Relaxed structures: LaPd4Sn2

Films of LaPd4Sn2 with (101) faces were cut to different thicknesses. Each has the bulk's composition, and bare surfaces. Indices refer to the conventional cell of the ordered crystal (I4/mcm). The in-plane lattice was held at the bulk's, and all atoms relaxed.

LaPd4Sn2 (I4/mcm), relaxed in PBEsol:
{"group": "I4/mcm", "cell": {"a": 7.967, "c": 8.611}, "sites": [["La", "4a", 0, 0, 0.25], ["Pd", "16l", 0.1443, 0.3557, 0.1624], ["Sn", "8h", 0.1544, 0.3456, 0.5]]}

LaPd4Sn2 (I4/mcm), relaxed in r2SCAN+D3(BJ)-ATM:
{"group": "I4/mcm", "cell": {"a": 8.01, "c": 8.639}, "sites": [["La", "4a", 0, 0, 0.25], ["Pd", "16l", 0.1445, 0.3555, 0.1621], ["Sn", "8h", 0.1542, 0.3458, 0.5]]}

The (101) surface of LaPd4Sn2 (I4/mcm), 5.8 Å film, relaxed in r2SCAN:
14
Lattice="7.1485 0.0038 0 -2.6324 6.6462 0 0 0 18.6359" pbc="T T F"
Pd 3.109 2.006 6.831
Sn 0.658 2.912 7.369
Sn 5.088 0.44 7.558
La -0.835 6.015 7.84
Pd 2.579 4.513 8.396
Pd 5.247 3.135 8.461
Pd -0.065 1.081 9.175
Pd 2.702 1.986 9.461
Pd 4.575 5.204 10.24
Pd 1.907 6.582 10.175
La 0.84 3.699 10.796
Sn 4.698 2.631 11.078
Sn 1.979 0.155 11.267
Pd 6.677 1.065 11.805

The (101) surface of LaPd4Sn2 (I4/mcm), 5.8 Å film, relaxed in PBEsol:
14
Lattice="7.0906 0 0 -2.6145 6.591 0 0 0 18.6359" pbc="T T F"
Pd 3.068 2.015 6.836
Sn 0.63 2.903 7.368
Sn 5.013 0.433 7.578
La -0.873 5.96 7.88
Pd 5.183 3.126 8.447
Pd 2.576 4.458 8.392
Pd -0.082 1.099 9.193
Pd 2.696 1.94 9.443
Pd 4.515 5.172 10.244
Pd 1.908 6.505 10.188
La 0.873 3.671 10.756
Sn 4.692 2.607 11.058
Sn 1.984 0.137 11.268
Pd 6.637 1.025 11.8

The (101) surface of LaPd4Sn2 (I4/mcm), 8.8 Å film, relaxed in r2SCAN:
21
Lattice="7.1485 0.0038 0 -2.6324 6.6462 0 0 0 21.56" pbc="T T F"
Pd 3.01 1.37 6.715
Sn 0.822 2.822 7.29
Pd 5.325 2.8 7.667
La -1.279 5.866 7.835
Pd 2.945 4.183 8.152
Sn 4.853 0.044 8.315
Pd 2.684 1.669 9.33
Pd -0.12 1.37 9.398
Sn 4.88 2.996 10.24
Pd 4.005 5.524 10.458
La 1.339 3.989 10.78
Pd 4.414 0.388 11.102
Sn 1.742 0.269 11.32
Pd -0.558 1.667 12.162
Pd -1.314 4.384 12.23
Sn 3.524 5.805 13.245
Pd 0.926 5.554 13.408
La 4.048 2.248 13.725
Pd 1.395 0.61 13.893
Sn 0.444 3.079 14.269
Pd -1.713 4.577 14.845

The (101) surface of LaPd4Sn2 (I4/mcm), 8.8 Å film, relaxed in PBEsol:
21
Lattice="7.0906 0 0 -2.6145 6.591 0 0 0 21.56" pbc="T T F"
Pd 2.968 1.389 6.743
Sn 0.8 2.828 7.328
Pd 5.264 2.748 7.661
La -1.298 5.817 7.898
Pd 2.947 4.145 8.173
Sn 4.793 0.041 8.317
Pd 2.648 1.654 9.337
Pd -0.132 1.369 9.414
Sn 4.837 2.975 10.229
Pd 3.969 5.484 10.469
La 1.323 3.951 10.78
Pd 4.387 0.385 11.091
Sn 1.735 0.266 11.331
Pd -0.54 1.647 12.146
Pd -1.3 4.335 12.223
Sn 3.5 5.735 13.243
Pd 0.904 5.532 13.387
La 4.025 2.202 13.662
Pd 1.366 0.58 13.899
Sn 0.472 3.051 14.232
Pd -1.664 4.535 14.817

The (101) surface of LaPd4Sn2 (I4/mcm), 11.7 Å film, relaxed in r2SCAN:
28
Lattice="7.1485 0.0038 0 -2.6324 6.6462 0 0 0 24.484" pbc="T T F"
Pd 2.997 1.46 6.754
Sn 0.787 2.894 7.255
Pd 5.298 2.925 7.704
La -1.287 5.925 7.8
Pd 2.895 4.223 8.156
Sn 4.836 0.091 8.254
Pd -0.149 1.411 9.332
Pd 2.674 1.713 9.393
Sn 4.884 3.002 10.306
Pd 4.17 5.549 10.351
La 1.303 4.015 10.728
Pd 4.499 0.34 11.022
Sn 1.805 0.262 11.417
Pd -0.44 1.745 12.072
Pd -1.433 4.386 12.412
Sn 3.47 5.873 13.067
Pd 0.776 5.794 13.462
La 3.972 2.119 13.756
Pd 1.105 0.586 14.133
Sn 0.391 3.133 14.178
Pd 2.601 4.421 15.091
Pd -1.724 4.72 15.152
Sn 0.439 6.043 16.23
Pd 2.38 1.912 16.328
La 6.562 0.209 16.684
Pd -0.023 3.209 16.78
Sn 4.488 3.241 17.229
Pd 2.278 4.675 17.73

The (101) surface of LaPd4Sn2 (I4/mcm), 11.7 Å film, relaxed in PBEsol:
28
Lattice="7.0906 0 0 -2.6145 6.591 0 0 0 24.484" pbc="T T F"
Pd 2.949 1.464 6.783
Sn 0.768 2.9 7.31
Pd 5.235 2.857 7.714
La -1.298 5.871 7.875
Pd 2.898 4.187 8.186
Sn 4.779 0.089 8.28
Pd -0.15 1.409 9.365
Pd 2.645 1.703 9.396
Sn 4.841 2.983 10.312
Pd 4.107 5.507 10.373
La 1.292 3.976 10.76
Pd 4.457 0.348 11.032
Sn 1.787 0.266 11.415
Pd -0.447 1.724 12.076
Pd -1.414 4.355 12.408
Sn 3.442 5.814 13.069
Pd 0.772 5.732 13.452
La 3.937 2.104 13.724
Pd 1.122 0.572 14.111
Sn 0.388 3.096 14.172
Pd 2.584 4.377 15.088
Pd -1.712 4.671 15.119
Sn 0.45 5.99 16.204
Pd 2.331 1.893 16.298
La 6.527 0.209 16.609
Pd -0.006 3.222 16.77
Sn 4.461 3.18 17.174
Pd 2.28 4.616 17.701

The (101) surface of LaPd4Sn2 (I4/mcm), 14.6 Å film, relaxed in r2SCAN:
35
Lattice="7.1485 0.0038 0 -2.6324 6.6462 0 0 0 27.408" pbc="T T F"
Pd 3.019 1.394 6.717
Sn 0.803 2.809 7.266
Pd 5.312 2.846 7.696
La -1.277 5.874 7.807
Pd 2.916 4.182 8.097
Sn 4.863 0.053 8.257
Pd 2.698 1.692 9.344
Pd -0.116 1.372 9.387
Sn 4.916 2.952 10.299
Pd 4.136 5.478 10.309
La 1.324 3.97 10.738
Pd 4.518 0.325 11.01
Sn 1.798 0.262 11.365
Pd -0.472 1.735 12.151
Pd -1.422 4.398 12.354
Sn 3.504 5.841 13.095
Pd 0.839 5.691 13.359
La 3.945 2.159 13.704
Pd 1.226 0.57 14.049
Sn 0.383 3.102 14.313
Pd -1.775 4.638 15.054
Pd 2.548 4.543 15.257
Sn 0.342 6.109 16.043
Pd 2.03 2.015 16.398
La 6.596 0.389 16.67
Sn 4.325 3.353 17.109
Pd -0.187 3.556 17.099
Pd 2.08 4.739 18.021
Pd 3.972 0.827 18.064
Sn 1.65 2.235 19.151
Pd 6.206 1.948 19.311
La -0.456 5.316 19.601
Pd 4.081 3.683 19.712
Sn 3.076 6.124 20.142
Pd 3.576 1.015 20.691

The (101) surface of LaPd4Sn2 (I4/mcm), 14.6 Å film, relaxed in PBEsol:
35
Lattice="7.0906 0 0 -2.6145 6.591 0 0 0 27.408" pbc="T T F"
Pd 2.985 1.406 6.756
Sn 0.796 2.814 7.328
Pd 5.262 2.792 7.712
La -1.287 5.819 7.894
Pd 2.928 4.145 8.147
Sn 4.806 0.051 8.287
Pd -0.125 1.371 9.423
Pd 2.661 1.674 9.36
Sn 4.863 2.938 10.309
Pd 4.073 5.446 10.36
La 1.307 3.934 10.776
Pd 4.469 0.336 11.029
Sn 1.777 0.267 11.384
Pd -0.477 1.71 12.155
Pd -1.403 4.356 12.364
Sn 3.472 5.781 13.11
Pd 0.826 5.646 13.357
La 3.914 2.141 13.704
Pd 1.22 0.563 14.051
Sn 0.37 3.072 14.298
Pd -1.771 4.606 15.044
Pd 2.518 4.491 15.253
Sn 0.346 6.054 16.024
Pd 2.032 1.991 16.379
La 6.542 0.379 16.632
Pd -0.163 3.507 17.049
Sn 4.305 3.317 17.099
Pd 3.943 0.804 18.048
Pd 2.073 4.693 17.985
Sn 1.643 2.199 19.121
Pd 6.141 1.963 19.261
La -0.454 5.253 19.514
Pd 4.022 3.634 19.697
Sn 3.075 6.082 20.08
Pd 3.574 1.006 20.652

The (101) surface of LaPd4Sn2 (I4/mcm), 14.6 Å film, relaxed in r2SCAN+D3(BJ)-ATM:
35
Lattice="7.1233 0.0038 0 -2.623 6.6228 0 0 0 27.408" pbc="T T F"
Pd 3.005 1.382 6.723
Sn 0.798 2.803 7.279
Pd 5.289 2.829 7.706
La -1.27 5.844 7.821
Pd 2.908 4.169 8.113
Sn 4.846 0.053 8.272
Pd 2.691 1.684 9.349
Pd -0.114 1.374 9.403
Sn 4.898 2.945 10.307
Pd 4.117 5.463 10.322
La 1.32 3.955 10.753
Pd 4.498 0.328 11.022
Sn 1.791 0.264 11.368
Pd -0.471 1.73 12.157
Pd -1.414 4.384 12.358
Sn 3.492 5.82 13.098
Pd 0.836 5.673 13.361
La 3.932 2.151 13.704
Pd 1.223 0.569 14.047
Sn 0.381 3.091 14.311
Pd -1.768 4.625 15.05
Pd 2.54 4.526 15.251
Sn 0.344 6.088 16.04
Pd 2.028 2.006 16.386
La 6.571 0.388 16.655
Sn 4.314 3.342 17.101
Pd -0.181 3.541 17.086
Pd 2.078 4.727 18.005
Pd 3.955 0.826 18.059
Sn 1.644 2.227 19.136
Pd 6.185 1.944 19.295
La -0.464 5.297 19.587
Pd 4.061 3.663 19.702
Sn 3.07 6.102 20.129
Pd 3.559 1.006 20.685
